Relaxed crystal structures

InAs (P63mc), relaxed in HSE06+D3:
{"group": "P6_3mc", "cell": {"a": 4.253, "c": 6.976}, "sites": [["In", "2b", "1/3", "2/3", 0], ["As", "2b", "1/3", "2/3", 0.3743]]}

Li3LaAs2 (P-3m1), relaxed in HSE06+D3:
{"group": "P-3m1", "cell": {"a": 4.23, "c": 6.866}, "sites": [["Li", "1a", 0, 0, 0], ["Li", "2d", "1/3", "2/3", 0.1378], ["La", "1b", 0, 0, 0.5], ["As", "2d", "1/3", "2/3", 0.7643]]}

BeGeAs2 (I-42d), relaxed in HSE06+D3:
{"group": "I-42d", "cell": {"a": 5.321, "c": 10.693}, "sites": [["Be", "4a", 0, 0, 0], ["Ge", "4b", 0, 0, 0.5], ["As", "8d", 0.2193, 0.25, 0.125]]}

CaZn2As2 (P-3m1), relaxed in HSE06+D3:
{"group": "P-3m1", "cell": {"a": 4.098, "c": 6.852}, "sites": [["Ca", "1a", 0, 0, 0], ["Zn", "2d", "1/3", "2/3", 0.3694], ["As", "2d", "1/3", "2/3", 0.7444]]}

MgZn2As2 (P-3m1), relaxed in HSE06+D3:
{"group": "P-3m1", "cell": {"a": 4.006, "c": 6.542}, "sites": [["Mg", "1a", 0, 0, 0], ["Zn", "2d", "1/3", "2/3", 0.3727], ["As", "2d", "1/3", "2/3", 0.7654]]}
